Relaxed point defects in CsAuSnSe3 (C2/m)

Each is one defect in a periodic cell, named by the atoms that it adds and removes. Nearby atoms may have rearranged, and its site needn't be the most stable one. Unless it was free, the lattice is the bulk crystal's, which may come from another functional.

One Se vacancy (Au8Cs8Se23Sn8, charge +2), relaxed in r2SCAN+rVV10:
47
Lattice="2.8724 7.816 -7.1071 2.8724 -7.816 -7.1071 -11.3702 0 -7.3092" pbc="T T T"
Sn -1.403 -0.122 -17.025
Se -2.559 2.083 -16.559
Se -2.42 -2.368 -16.455
Se -6.084 3.82 -16.536
Se 1.05 -0.061 -16.224
Se -5.94 -3.981 -16.146
Cs -5.437 -0.153 -15.945
Au -8.412 1.759 -14.586
Au -1.368 2.164 -14.444
Au -1.305 -2.388 -14.313
Au -8.418 5.894 -14.345
Cs 2.803 -0.298 -12.72
Se -7.082 1.797 -12.558
Cs -3.978 3.828 -12.6
Cs -4.055 -3.964 -12.542
Se -3.727 -0.103 -12.514
Se -7.478 -0.997 -12.289
Se -0.169 2.123 -12.34
Se -7.154 5.917 -12.295
Se -0.2 -2.307 -12.165
Sn -8.562 -3.313 -11.891
Sn -1.282 -0.063 -11.696
Sn -8.371 3.826 -11.583
Sn -4.308 -0.102 -9.981
Sn 2.769 3.878 -9.746
Sn 2.947 -4.004 -9.55
Se -5.41 -2.31 -9.396
Se -5.401 2.1 -9.394
Se 1.686 1.652 -9.343
Se 1.748 -1.803 -9.239
Se -1.864 -0.051 -9.165
Se 1.676 6.041 -9.082
Cs -1.443 -3.969 -8.979
Cs -1.451 3.839 -8.999
Cs -8.483 -0.043 -8.646
Se 2.05 -6.172 -8.545
Au -4.218 -2.343 -7.285
Au -4.242 2.185 -7.266
Au 2.827 -1.31 -7.141
Au 1.52 -4.849 -6.596
Cs -0.238 0.222 -5.861
Se -6.644 -0.111 -5.363
Se 0.193 -3.304 -5.221
Se -3.104 -2.28 -5.134
Se -3.16 2.194 -5.091
Se 0.543 3.668 -4.989
Sn -4.191 -0.056 -4.552

One Se vacancy (Au8Cs8Se23Sn8, charge -2), loosely relaxed in r2SCAN+rVV10:
47
Lattice="2.8724 7.816 -7.1071 2.8724 -7.816 -7.1071 -11.3702 0 -7.3092" pbc="T T T"
Se -4.695 -0.368 -19.43
Sn -1.511 -0.058 -17.186
Se -2.617 -2.235 -16.572
Se -2.581 2.165 -16.643
Se -5.99 3.586 -16.495
Se 0.931 -0.066 -16.284
Se -5.968 -3.837 -16.118
Cs -5.716 -0.078 -15.817
Au -1.471 2.255 -14.477
Au -1.471 -2.322 -14.433
Au -8.462 6.399 -14.318
Au -8.259 -6.268 -13.853
Cs -4.474 3.859 -12.935
Cs -4.411 -3.883 -12.738
Se -3.865 -0.045 -12.478
Cs 2.802 -0.031 -12.449
Se -0.326 -2.251 -12.294
Se -0.368 2.191 -12.315
Se -7.55 -1.649 -12.203
Se -7.433 1.631 -12.217
Sn -8.336 -4.165 -12.132
Sn -1.408 -0.037 -11.699
Sn -8.141 4.212 -11.737
Sn -4.37 -0.035 -9.93
Sn 2.953 3.776 -9.869
Sn 3.032 -3.912 -9.696
Se -5.492 -2.223 -9.315
Se -5.36 2.211 -9.32
Se 1.691 -1.788 -9.249
Se -1.898 -0.069 -9.15
Se 1.674 1.679 -9.213
Se 1.865 5.959 -9.156
Cs -8.556 0.095 -9.026
Se 2.031 -6.084 -8.838
Cs -1.196 -4.025 -8.743
Cs -1.223 3.905 -8.71
Au -4.232 -2.335 -7.245
Au -4.197 2.285 -7.194
Au 2.736 -1.624 -7.062
Au 2.804 1.641 -7.045
Se -6.637 -0.051 -5.483
Se 0.363 -3.951 -5.303
Cs 0.134 0.042 -5.162
Se -3.012 -2.208 -5.147
Se 0.58 3.931 -5.118
Se -3.048 2.166 -5.048
Sn -4.2 -0.044 -4.596

One Se vacancy (Au8Cs8Se23Sn8, charge +1, atomic moments summing to 0.7 μB), loosely relaxed in r2SCAN+rVV10:
47
Lattice="2.8724 7.816 -7.1071 2.8724 -7.816 -7.1071 -11.3702 0 -7.3092" pbc="T T T"
Sn -1.42 -0.095 -17.055
Se -2.558 2.116 -16.572
Se -2.462 -2.324 -16.47
Se -6.007 3.754 -16.428
Se -5.995 -3.891 -16.163
Se 1.026 -0.052 -16.236
Cs -5.505 -0.079 -15.893
Au -8.456 1.691 -14.489
Au -8.496 -1.46 -14.383
Au -1.406 2.209 -14.434
Au -8.448 6.011 -14.375
Au -1.326 -2.362 -14.336
Cs -4.182 3.89 -12.707
Cs -4.103 -3.914 -12.607
Cs 2.801 -0.264 -12.645
Se -3.75 -0.059 -12.488
Se -7.246 1.835 -12.396
Se -7.323 -1.395 -12.267
Se -0.202 2.158 -12.332
Se -0.236 -2.28 -12.177
Se -7.329 6.155 -12.243
Sn -8.27 -3.763 -11.885
Sn -1.304 -0.032 -11.687
Sn -8.416 3.951 -11.615
Sn -4.321 -0.077 -9.955
Sn 2.893 3.826 -9.767
Sn 2.896 -3.974 -9.576
Se -5.402 -2.296 -9.367
Se -5.399 2.129 -9.36
Se 1.764 1.619 -9.325
Se 1.71 -1.778 -9.176
Se -1.868 -0.039 -9.153
Se 1.764 6.008 -9.183
Cs -1.399 3.85 -9.018
Cs -1.428 -3.963 -8.946
Cs -8.541 -0.039 -8.89
Se 2.015 -6.213 -8.724
Au -4.22 -2.336 -7.255
Au -4.224 2.217 -7.244
Au 1.512 -4.982 -6.699
Cs -0.133 0.165 -5.741
Se -6.648 -0.064 -5.389
Se 0.421 -3.391 -5.199
Se -3.064 -2.232 -5.132
Se -3.126 2.199 -5.077
Se 0.486 3.774 -5.022
Sn -4.195 -0.038 -4.564

One Se vacancy (Au8Cs8Se23Sn8, charge -1, atomic moments summing to 0.7 μB), loosely relaxed in r2SCAN+rVV10:
47
Lattice="2.8724 7.816 -7.1071 2.8724 -7.816 -7.1071 -11.3702 0 -7.3092" pbc="T T T"
Se -4.519 -0.054 -19.21
Sn -1.545 -0.043 -17.177
Se -5.924 -3.605 -16.631
Se -2.609 -2.252 -16.576
Se -2.574 2.192 -16.608
Se -5.944 3.515 -16.605
Se 0.89 -0.04 -16.216
Cs -5.597 -0.036 -15.68
Au -1.488 -2.323 -14.42
Au -1.476 2.258 -14.442
Au -8.22 -6.367 -13.862
Au -8.222 6.301 -13.899
Cs -4.369 -3.952 -12.756
Cs -4.351 3.894 -12.75
Cs 2.776 -0.023 -12.507
Se -3.88 -0.06 -12.388
Se -7.372 1.77 -12.356
Se -0.357 -2.253 -12.277
Se -7.44 -1.814 -12.315
Se -0.377 2.186 -12.282
Sn -8.49 -4.2 -12.206
Sn -8.499 4.121 -12.244
Sn -1.413 -0.038 -11.653
Sn 2.965 -3.9 -9.789
Sn -4.329 -0.045 -9.825
Sn 2.953 3.826 -9.79
Se 1.655 -1.78 -9.285
Se 1.614 1.723 -9.266
Se -5.384 2.184 -9.251
Se -5.433 -2.246 -9.237
Cs -8.564 0.03 -9.191
Se -1.855 -0.044 -9.087
Se 2.099 -6.085 -8.808
Cs -1.268 -4.026 -8.784
Cs -1.286 3.97 -8.781
Se 2.112 6.038 -8.849
Au -4.199 -2.341 -7.148
Au 2.8 -1.702 -7.147
Au 2.791 1.635 -7.144
Au -4.188 2.267 -7.141
Se -6.617 -0.04 -5.457
Cs 0.033 -0.057 -5.365
Se 0.259 -3.849 -5.259
Se 0.255 3.723 -5.255
Se -3.037 -2.222 -5.012
Se -3.04 2.149 -4.999
Sn -4.21 -0.036 -4.511

One Cs vacancy (Au8Cs7Se24Sn8, charge -1), relaxed in r2SCAN+rVV10:
47
Lattice="2.8724 7.816 -7.1071 2.8724 -7.816 -7.1071 -11.3702 0 -7.3092" pbc="T T T"
Sn -1.512 0.004 -17.018
Se -2.47 -2.277 -16.468
Se -2.436 2.303 -16.482
Se -6.144 -3.942 -16.302
Se -6.14 3.951 -16.303
Se 0.964 -0.002 -16.194
Au -8.477 -1.606 -14.442
Au -8.475 1.601 -14.425
Au -1.342 -2.3 -14.324
Au -1.324 2.311 -14.33
Cs -4.317 -3.841 -12.824
Cs -4.316 3.836 -12.823
Se -3.728 -0.001 -12.454
Se -7.341 -6.11 -12.31
Se -7.355 -1.681 -12.302
Se -7.352 1.684 -12.287
Se -7.342 6.11 -12.324
Se -0.194 -2.206 -12.192
Cs 3.132 -0.007 -12.194
Se -0.183 2.204 -12.194
Sn -8.433 -3.902 -11.72
Sn -8.436 3.905 -11.72
Sn -1.287 0.002 -11.617
Sn -4.305 0.003 -9.931
Sn 2.788 -3.913 -9.808
Sn 2.79 3.9 -9.807
Se -5.419 -2.2 -9.343
Se -5.398 2.217 -9.35
Se 1.691 6.117 -9.257
Se 1.689 -6.128 -9.242
Se 1.651 -1.734 -9.202
Se 1.651 1.725 -9.185
Se -1.866 0.005 -9.08
Cs -8.506 0.01 -8.979
Cs -1.389 -3.934 -8.891
Cs -1.395 3.942 -8.897
Au -4.265 -2.277 -7.214
Au -4.251 2.283 -7.219
Au 2.868 -6.174 -7.124
Au 2.868 6.167 -7.139
Cs 0.013 -0.007 -5.46
Se -6.661 -0.005 -5.35
Se 0.482 -3.935 -5.235
Se 0.48 3.914 -5.236
Se -3.105 -2.195 -5.094
Se -3.097 2.195 -5.095
Sn -4.228 0.002 -4.501

One Au vacancy (Au7Cs8Se24Sn8, charge -1), relaxed in r2SCAN+rVV10:
47
Lattice="2.8724 7.816 -7.1071 2.8724 -7.816 -7.1071 -11.3702 0 -7.3092" pbc="T T T"
Sn -1.451 0.027 -17.012
Se -2.54 -2.193 -16.44
Se -2.509 2.245 -16.395
Se -6.102 3.886 -16.361
Se -6.119 -3.854 -16.246
Cs -5.652 0.042 -16.182
Se 1.006 0.034 -16.197
Au -1.378 -2.267 -14.315
Au -1.323 2.312 -14.288
Cs -4.333 -3.929 -12.676
Cs 3.159 0.184 -12.732
Cs -4.305 3.893 -12.731
Se -7.402 -6.177 -12.458
Se -3.737 -0.01 -12.443
Se -7.389 -1.709 -12.272
Se -7.401 1.652 -12.256
Se -7.347 6.074 -12.302
Se -0.162 -2.168 -12.223
Se -0.165 2.219 -12.162
Sn -8.385 -4.017 -11.816
Sn -8.459 3.883 -11.667
Sn -1.286 0.015 -11.61
Sn -4.339 0.005 -9.916
Sn 2.832 3.873 -9.864
Sn 2.759 -4.025 -9.712
Se -5.45 2.215 -9.376
Se -5.472 -2.172 -9.297
Se 1.765 -1.716 -9.264
Se 1.77 1.645 -9.265
Se 1.726 6.067 -9.238
Se 1.767 -6.18 -9.063
Se -1.888 0.004 -9.081
Cs -1.297 -3.914 -8.847
Cs -8.772 0.191 -8.784
Cs -1.322 3.907 -8.795
Au -4.26 -2.268 -7.201
Au -4.296 2.315 -7.249
Au 2.873 -1.621 -7.114
Au 2.869 1.595 -7.105
Au 2.877 5.99 -7.117
Se 0.496 -3.863 -5.283
Se -6.626 0.021 -5.329
Cs 0.027 0.032 -5.346
Se 0.474 3.877 -5.167
Se -3.101 -2.192 -5.077
Se -3.111 2.255 -5.141
Sn -4.169 0.039 -4.513

One interstitial Se atom (Au8Cs8Se25Sn8, charge -2), loosely relaxed in r2SCAN+rVV10:
49
Lattice="2.8724 7.816 -7.1071 2.8724 -7.816 -7.1071 -11.3702 0 -7.3092" pbc="T T T"
Sn -1.311 0.037 -17.142
Se 1.224 -0.082 -16.927
Se -6.143 -3.929 -16.2
Se -6.144 3.88 -16.222
Cs -5.227 0.035 -15.849
Au -1.383 -2.594 -14.363
Au -8.469 -1.616 -14.407
Se -1.289 0.039 -14.381
Au -8.461 1.603 -14.379
Au -8.515 -6.23 -14.287
Au -1.336 2.648 -14.317
Cs 2.386 -0.018 -12.994
Cs -4.331 -3.835 -12.738
Cs -4.333 3.923 -12.734
Se -7.282 -6.102 -12.205
Se -7.405 -1.705 -12.224
Se -4 -0.002 -12.179
Se -7.33 1.72 -12.233
Se -7.385 6.124 -12.184
Se -0.522 -2.448 -12.037
Se -0.503 2.442 -11.984
Sn -8.479 -3.947 -11.669
Sn -1.438 -0.003 -11.666
Sn -8.454 3.912 -11.627
Sn 2.785 -3.946 -9.753
Sn 2.776 3.875 -9.753
Sn -4.366 0.003 -9.64
Se -5.154 5.43 -9.566
Se -5.067 -5.327 -9.539
Se 1.737 -1.703 -9.228
Se 1.688 1.668 -9.168
Se 1.716 -6.16 -9.118
Se -5.558 2.163 -9.075
Se 1.723 6.1 -9.146
Se -5.597 -2.12 -9.013
Se -1.89 -0.018 -8.992
Cs -1.367 -4.021 -8.919
Cs -8.62 0.002 -8.922
Cs -1.384 3.996 -8.894
Au -4.203 2.395 -7.05
Au -4.187 -2.377 -7.011
Au 2.826 6.191 -6.995
Cs 0.072 -0.007 -5.472
Se -7.003 0.092 -5.536
Sn -4.24 -0.011 -5.388
Se 0.439 -3.929 -5.183
Se 0.486 3.831 -5.178
Se -2.672 -2.245 -5.112
Se -2.768 2.239 -5.092

One interstitial Se atom (Au8Cs8Se25Sn8, charge -1, atomic moments summing to 0.6 μB), relaxed in r2SCAN+rVV10:
49
Lattice="2.8724 7.816 -7.1071 2.8724 -7.816 -7.1071 -11.3702 0 -7.3092" pbc="T T T"
Sn -1.225 0.004 -16.97
Se -2.223 -2.368 -16.582
Se -2.211 2.38 -16.576
Se 1.34 -0.008 -16.498
Se -6.132 -3.855 -16.272
Se -6.141 3.87 -16.273
Cs -5.335 0.006 -15.961
Au -8.489 1.605 -14.431
Au -1.38 -2.579 -14.247
Se -0.89 0.004 -14.231
Au -1.361 2.59 -14.244
Cs -4.318 -3.867 -12.654
Cs 2.527 -0.017 -12.677
Cs -4.31 3.874 -12.655
Se -7.354 -6.129 -12.276
Se -7.409 -1.69 -12.292
Se -4.019 0.015 -12.309
Se -7.39 1.698 -12.277
Se -7.341 6.133 -12.294
Se -0.669 -2.473 -11.869
Se -0.648 2.472 -11.866
Sn -8.451 -3.923 -11.702
Sn -8.439 3.932 -11.699
Sn -1.517 0.003 -11.626
Sn 2.795 -3.893 -9.813
Sn -4.469 0.003 -9.771
Sn 2.786 3.865 -9.812
Se 1.684 -1.693 -9.251
Se 1.733 6.101 -9.252
Se 1.743 -6.128 -9.245
Se -5.693 -2.158 -9.244
Se 1.677 1.67 -9.222
Se -5.678 2.165 -9.228
Se -2.025 -0.001 -8.995
Cs -8.62 0.011 -8.887
Cs -1.317 -3.986 -8.72
Cs -1.327 3.986 -8.713
Au -4.308 -2.371 -7.269
Au -4.291 2.381 -7.257
Au 2.816 -6.21 -7.073
Au 2.882 -1.612 -7.148
Au 2.823 6.196 -7.089
Cs 0.109 -0.021 -5.472
Se -6.585 0.006 -5.411
Se -2.865 -2.153 -5.331
Se -2.847 2.162 -5.317
Se 0.476 -3.974 -5.238
Se 0.49 3.939 -5.239
Sn -4.076 0.007 -4.807

One interstitial Se atom (Au8Cs8Se25Sn8, charge -3, atomic moments summing to 0.7 μB), loosely relaxed in r2SCAN+rVV10:
49
Lattice="2.8724 7.816 -7.1071 2.8724 -7.816 -7.1071 -11.3702 0 -7.3092" pbc="T T T"
Sn -1.252 0.016 -17.053
Se -2.384 -2.287 -16.542
Se -2.204 2.402 -16.535
Se -6.147 3.829 -16.324
Se -6.156 -3.934 -16.185
Cs -5.364 0.07 -15.957
Au -8.495 -1.587 -14.403
Au -8.369 -6.251 -14.268
Au -1.374 -2.539 -14.285
Se -0.612 0.076 -14.301
Au -1.322 2.636 -14.234
Cs -4.258 -3.786 -12.574
Cs 2.583 0.115 -12.633
Cs -4.356 3.962 -12.631
Se -4 -0.002 -12.357
Se -6.934 -6.181 -12.297
Se -7.402 -1.771 -12.254
Se -7.438 1.654 -12.229
Se -7.477 6.126 -12.165
Sn -8.54 -4.114 -11.911
Se -0.595 -2.471 -11.924
Sn -1.457 0.021 -11.755
Se -0.703 2.528 -11.833
Sn -8.488 3.882 -11.621
Se -1.598 7.482 -9.871
Sn -4.383 -0.002 -9.792
Sn 2.796 3.921 -9.826
Sn 2.762 -3.902 -9.698
Se -5.606 -2.141 -9.171
Se 1.712 -1.651 -9.228
Se 1.661 1.73 -9.201
Se -5.589 2.157 -9.231
Se 1.706 6.117 -9.165
Se -1.949 -0.037 -9.056
Se 1.699 -6.108 -9.023
Cs -8.583 -0.093 -8.911
Cs -1.355 -4.037 -8.822
Cs -1.342 3.948 -8.6
Au -4.218 -2.389 -7.156
Au -4.303 2.39 -7.171
Au 2.856 1.617 -7.094
Au 2.778 6.2 -7.001
Se -7.034 0.187 -5.478
Se -2.498 -2.208 -5.416
Sn -4.276 -0.121 -5.405
Se 0.181 -3.775 -5.265
Cs 0.104 0.08 -5.328
Se -2.919 2.161 -5.177
Se 0.428 3.866 -5.131

One interstitial Cs atom (Au8Cs9Se24Sn8, charge +1), relaxed in r2SCAN+rVV10:
49
Lattice="2.8724 7.816 -7.1071 2.8724 -7.816 -7.1071 -11.3702 0 -7.3092" pbc="T T T"
Sn -1.395 0.091 -16.689
Se -6.149 -3.569 -16.279
Se -2.488 2.355 -16.3
Se -2.693 -2.005 -16.151
Se -6.086 4.037 -16.239
Se 1.083 0.055 -15.92
Cs -5.625 0.179 -15.947
Au -8.438 -1.622 -14.364
Au -8.446 6.243 -14.357
Au -8.444 1.684 -14.299
Au -1.335 2.409 -14.177
Au -1.365 -2.184 -14.142
Cs -4.263 3.925 -12.796
Se -7.024 -1.842 -12.411
Se -3.737 0.073 -12.407
Cs 2.91 0.085 -12.439
Se -7.174 6.151 -12.3
Se -7.507 -6.19 -12.179
Se -7.296 1.796 -12.169
Se -0.116 -2.118 -12.075
Se -0.186 2.304 -12.055
Cs -3.859 -3.635 -11.941
Sn -8.361 -3.872 -11.674
Sn -8.41 4.035 -11.683
Sn -1.287 0.069 -11.56
Cs -9.535 -0.384 -10.382
Sn -4.344 0.198 -9.888
Sn 2.785 -3.772 -9.795
Sn 2.817 3.972 -9.715
Se -5 2.599 -9.394
Se 1.8 -6.06 -9.256
Se -5.756 -1.746 -9.068
Se 1.621 -1.629 -9.091
Se -1.93 -0.12 -9.061
Se 1.802 1.725 -9.141
Se 1.585 6.097 -9.063
Cs -1.423 4.018 -8.918
Cs -1.244 -3.903 -8.441
Cs -7.791 1.277 -7.658
Au 2.842 -6.186 -7.079
Au -4.337 -1.962 -7.101
Au -4.192 2.471 -7.101
Cs -0.343 0.429 -6.024
Se 0.509 4.065 -5.217
Se 0.552 -3.58 -5.127
Se -2.968 -2.061 -5.093
Se -6.555 -0.237 -4.958
Se -3.295 2.371 -4.855
Sn -4.115 0.04 -4.248

One interstitial Au atom (Au9Cs8Se24Sn8, charge +3), loosely relaxed in r2SCAN+rVV10:
49
Lattice="2.8724 7.816 -7.1071 2.8724 -7.816 -7.1071 -11.3702 0 -7.3092" pbc="T T T"
Sn -1.393 0.022 -17.138
Se -5.984 -3.854 -16.399
Se -2.542 -2.08 -16.408
Se -6.412 3.982 -16.393
Se 0.984 0.16 -16.229
Se -2.783 2.058 -16.166
Cs -5.901 -0.047 -16.105
Au -1.214 -2.1 -14.373
Au -1.355 2.419 -14.268
Au -8.211 -5.581 -14.228
Au -8.288 -2.375 -14.164
Cs -3.944 -3.965 -13.373
Cs 2.866 0.026 -12.801
Se -3.728 -0.185 -12.513
Cs -4.245 3.933 -12.529
Se -7.264 1.752 -12.384
Se -7.293 6.209 -12.406
Se -0.034 -2.188 -12.253
Se -7 -1.987 -12.113
Se -0.265 2.224 -12.136
Se -7.137 -5.849 -12.044
Sn -8.926 -3.89 -11.816
Sn -8.375 3.976 -11.849
Sn -1.259 -0.074 -11.656
Au -6.07 -3.92 -10.692
Sn -4.245 -0.057 -10.013
Sn 2.929 -3.891 -9.869
Sn 2.459 3.906 -9.764
Se -5.355 2.071 -9.302
Cs -8.716 0.107 -9.151
Se 1.544 1.631 -9.171
Se 1.573 6.212 -9.235
Se -1.862 -0.173 -9.123
Se 1.908 -6.031 -8.969
Cs -1.29 -3.918 -8.998
Se -5.648 -2.088 -9.049
Se 1.854 -1.806 -8.89
Cs -1.45 3.936 -8.857
Au -4.027 2.073 -7.267
Au -4.218 -2.445 -7.153
Au 2.85 6.217 -7.176
Au 2.821 1.698 -7.115
Cs -0.004 -0.071 -5.682
Se -6.602 0.14 -5.419
Se 0.051 -3.991 -5.269
Se 0.507 3.947 -5.285
Se -2.885 2.185 -5.13
Se -3.132 -2.214 -5.024
Sn -4.134 0.077 -4.542

One interstitial Au atom (Au9Cs8Se24Sn8, charge +1), loosely relaxed in r2SCAN+rVV10:
49
Lattice="2.8724 7.816 -7.1071 2.8724 -7.816 -7.1071 -11.3702 0 -7.3092" pbc="T T T"
Sn -1.461 -0.001 -16.972
Se -2.623 -2.178 -16.409
Se -2.533 2.223 -16.397
Se -6.153 -3.911 -16.273
Se -6.12 3.846 -16.254
Cs -5.693 -0.013 -16.151
Se 0.983 -0.049 -16.15
Au -8.453 -6.237 -14.403
Au -8.471 1.605 -14.365
Au -8.473 6.169 -14.439
Au -1.442 -2.323 -14.306
Au -1.355 2.26 -14.275
Cs -4.135 -4.136 -12.662
Cs -4.254 4.087 -12.672
Cs 2.889 -0.098 -12.649
Se -3.516 0.458 -12.508
Au -5.535 -0.902 -12.385
Se -7.231 -6.17 -12.312
Se -7.256 1.745 -12.273
Se -7.37 6.132 -12.288
Se -0.3 -2.389 -12.181
Se -7.842 -1.615 -12.23
Se -0.118 2.15 -12.192
Sn -8.455 -4.086 -11.659
Sn -8.443 3.915 -11.699
Sn -1.113 -0.093 -11.538
Sn -4.224 0.078 -9.868
Sn 2.786 -3.977 -9.83
Sn 2.792 3.855 -9.778
Se -5.223 -2.227 -9.396
Se 1.715 -1.721 -9.376
Se -5.322 2.278 -9.307
Se 1.739 6.094 -9.25
Se 1.706 -6.176 -9.184
Se 1.721 1.642 -9.17
Se -1.781 -0.045 -9.044
Cs -8.407 0.018 -8.86
Cs -1.344 -3.982 -8.811
Cs -1.355 3.876 -8.848
Au -4.177 -2.336 -7.215
Au 2.711 -1.612 -7.192
Au -4.166 2.239 -7.183
Cs -0.061 -0.025 -5.436
Se -6.617 -0.036 -5.298
Se 0.497 -4.026 -5.212
Se 0.498 3.825 -5.248
Se -3.113 -2.3 -5.044
Se -3.053 2.124 -5.041
Sn -4.177 -0.075 -4.461

One interstitial Au atom (Au9Cs8Se24Sn8, charge +2, atomic moments summing to 0.7 μB), loosely relaxed in r2SCAN+rVV10:
49
Lattice="2.8724 7.816 -7.1071 2.8724 -7.816 -7.1071 -11.3702 0 -7.3092" pbc="T T T"
Sn -1.397 0.013 -17.103
Se -6.073 -3.904 -16.385
Se -2.495 -2.142 -16.424
Se -6.346 3.969 -16.316
Cs -5.867 -0.071 -16.165
Se 0.991 0.14 -16.204
Se -2.789 2.04 -16.223
Au -8.34 -6.099 -14.371
Au -1.225 -2.163 -14.352
Au -1.398 2.375 -14.28
Au -8.268 -2.13 -14.246
Cs -4.042 -3.984 -13.42
Cs 2.847 0.032 -12.704
Cs -4.289 3.943 -12.627
Se -3.726 -0.154 -12.454
Se -7.294 1.737 -12.348
Se -7.331 6.186 -12.345
Se -7.357 -5.964 -12.157
Se -0.075 -2.184 -12.221
Se -0.238 2.243 -12.175
Se -7.068 -1.916 -12.127
Sn -8.419 3.95 -11.82
Sn -8.79 -3.869 -11.743
Sn -1.256 -0.032 -11.646
Au -6.015 -3.887 -10.733
Sn -4.23 0.005 -9.942
Sn 2.838 -3.943 -9.839
Sn 2.553 3.906 -9.758
Se -5.293 2.198 -9.338
Se 1.822 -6.167 -9.168
Cs -8.646 0.086 -9.175
Se 1.623 1.617 -9.199
Se 1.62 6.2 -9.224
Se -1.82 -0.08 -9.105
Se -5.605 -2.003 -9.018
Se 1.803 -1.795 -8.967
Cs -1.326 -3.903 -8.937
Cs -1.393 3.939 -8.886
Au -4.039 2.188 -7.256
Au -4.207 -2.354 -7.095
Au 2.85 1.676 -7.114
Au 2.848 6.286 -7.138
Cs 0.008 -0.022 -5.646
Se -6.568 0.107 -5.383
Se 0.481 3.954 -5.262
Se 0.192 -3.912 -5.246
Se -2.924 2.21 -5.111
Se -3.064 -2.204 -4.989
Sn -4.109 0.064 -4.508

One interstitial Sn atom (Au8Cs8Se24Sn9, charge +4), loosely relaxed in r2SCAN+rVV10:
49
Lattice="2.8724 7.816 -7.1071 2.8724 -7.816 -7.1071 -11.3702 0 -7.3092" pbc="T T T"
Sn -1.474 0.108 -16.997
Se -2.563 2.345 -16.47
Se -2.582 -2.113 -16.42
Se -6.173 -3.923 -16.215
Cs -5.663 -0.018 -16.175
Se 0.985 0.112 -16.186
Se -6.124 3.831 -16.214
Au -1.5 -2.34 -14.282
Au -1.422 2.37 -14.34
Cs -4.344 -3.996 -12.801
Cs 2.899 -0.1 -12.697
Cs -4.21 4.167 -12.615
Se -7.297 -6.255 -12.414
Se -7.29 6.119 -12.358
Se -7.798 -1.806 -12.252
Se -3.474 0.609 -12.271
Se -0.329 2.301 -12.196
Se -0.434 -2.51 -12.122
Se -7.94 1.549 -12.146
Sn -8.516 -4.252 -11.597
Sn -0.914 -0.103 -11.557
Sn -8.49 4.078 -11.596
Sn -5.925 -0.06 -11.517
Sn 2.771 -4.036 -9.846
Sn 2.792 3.894 -9.785
Se -4.83 -1.913 -9.7
Se -5.607 2.102 -9.518
Se 1.74 -1.772 -9.376
Sn -3.609 0.381 -9.429
Se 1.936 1.544 -9.385
Se 1.606 -6.189 -9.268
Se 1.693 6.093 -9.252
Se -1.173 0.254 -8.955
Cs -1.312 -3.904 -8.684
Cs -8.594 -0.124 -8.663
Cs -1.295 4.093 -8.678
Au -4.351 2.105 -7.392
Au -4.314 -2.1 -7.33
Au 2.798 -6.244 -7.165
Au 2.764 -1.658 -7.209
Au 2.8 1.443 -7.154
Au 2.838 6.114 -7.125
Cs -0.06 -0.139 -5.334
Se -6.69 0.108 -5.342
Se -3.076 2.133 -5.33
Se 0.53 3.833 -5.262
Se 0.492 -4.005 -5.224
Se -3.256 -2.223 -5.165
Sn -4.267 0.029 -4.499

One interstitial Sn atom (Au8Cs8Se24Sn9, charge +2), relaxed in r2SCAN+rVV10:
49
Lattice="2.8724 7.816 -7.1071 2.8724 -7.816 -7.1071 -11.3702 0 -7.3092" pbc="T T T"
Sn -1.408 0.018 -16.914
Se -2.385 2.359 -16.595
Se -6.156 -3.775 -16.394
Se -6.107 3.997 -16.293
Se -2.865 -1.915 -16.172
Se 1.029 -0.1 -16.075
Cs -5.739 0.175 -16.094
Au -8.279 -1.691 -14.431
Au -1.382 2.338 -14.384
Au -1.714 -2.213 -14.069
Cs -4.593 -5.325 -13.718
Cs -4.325 3.819 -12.939
Cs 2.817 -0.008 -12.552
Se -7.246 6.052 -12.38
Se -7.128 -1.816 -12.288
Se -7.38 1.687 -12.308
Se -7.587 -6.36 -12.191
Se -3.84 0.135 -12.212
Se -0.346 2.235 -12.201
Se -0.473 -2.352 -11.995
Sn -8.479 3.927 -11.807
Sn -8.386 -4.026 -11.685
Sn -4.475 -2.454 -11.588
Sn -1.28 -0.008 -11.506
Sn 2.764 -3.861 -9.856
Sn 2.818 3.986 -9.86
Sn -4.236 0.481 -9.579
Cs -8.967 -0.047 -9.507
Se 1.792 -6.13 -9.28
Se 1.765 1.75 -9.298
Se -5.062 2.828 -9.326
Se 1.708 6.184 -9.262
Se -5.544 -1.737 -9.125
Se 1.738 -1.648 -9.129
Se -1.796 0.072 -8.956
Cs -1.286 3.993 -8.84
Cs -1.273 -4.034 -8.709
Au -4.15 -2.223 -7.193
Au 2.824 -6.253 -7.101
Au 2.87 1.673 -7.146
Au -4.065 2.487 -7.107
Au 2.876 6.179 -7.139
Cs -0.028 0.089 -5.691
Se 0.601 -3.717 -5.273
Se 0.434 3.972 -5.287
Se -6.536 -0.513 -5.166
Se -2.896 -2.281 -5.129
Se -3.105 2.102 -4.939
Sn -4.106 -0.169 -4.387
